Computed properties of ScPt3Ge (P4mm)

This crystal was built from YPt3Ge (P4mm; itself a constructed crystal) by replacing Y by Sc.

Method
The geometry is from r2SCAN (our DFT code, 500 eV cutoff) under symmetry constraints. Values from PBEsol (our DFT code), the machine-learned potential MACE-MPA-0 and r2SCAN-L (VASP) follow a separate relaxation.

Computing times, on virtual CPUs of a shared AMD EPYC server
Method | k-points | One run
r2SCAN (our DFT code) | 10×10×7 | 54 s on 1 CPU
PBEsol (our DFT code) | 10×10×7 | 47 s on 1 CPU
r2SCAN+rVV10 (VASP) | 10×10×7 | not given
r2SCAN-L (VASP) | 10×10×7 | not given
HSE12s (our DFT code) | 8×8×6 | 61 s on 4 CPUs
MACE-MPA-0 | n/a | under 1 s on 1 CPU
One run is the wall time to compute the 5-atom cell from scratch, at fixed geometry with those k-points, plus any analysis of its bands, orbitals and charges, which differs between methods.

r2SCAN-L is an orbital-free form of r2SCAN, which takes the density's Laplacian in place of the kinetic energy density. The density of states is a broadened average over interpolated bands, and can be 20% or more from the value at the Fermi level itself.

Structure
The crystal is tetragonal (P4mm). Its primitive cell in fractional coordinates:
a, b, c = 3.925, 3.925, 5.886 Å; α, β, γ = 90°, 90°, 90°
Ge 0.5 0.5 0.6685
Sc 0 0 0.0534
Pt 0.5 0.5 0.0669
Pt 0.5 0 0.4064
Pt 0 0.5 0.4064

Stability
At 0 K, PBEsol finds no imaginary vibration at the zone centre.

Properties
Property | Method and value
Formation energy (eV/atom) | r2SCAN gives −0.892, PBEsol gives −0.821, MACE-MPA-0 gives −0.810, r2SCAN-L gives −0.803
Volume per atom (Å³) | r2SCAN gives 18.14, PBEsol gives 17.85, MACE-MPA-0 gives 18.72, r2SCAN-L gives 18.56
Bulk modulus (GPa) | r2SCAN gives 138, PBEsol gives 144, MACE-MPA-0 gives 115
Density of states at E_F (states/eV per atom) | r2SCAN gives 0.36, PBEsol gives 0.37, r2SCAN-L gives 0.38
Shear modulus (GPa) | r2SCAN gives 48, PBEsol gives 48, MACE-MPA-0 gives 43
Debye temperature from elasticity (K) | r2SCAN gives 245, PBEsol gives 245, MACE-MPA-0 gives 233
Highest phonon at Γ (cm⁻¹) | PBEsol gives 302, MACE-MPA-0 gives 285

It has no band gap in r2SCAN. It has none in HSE12s either.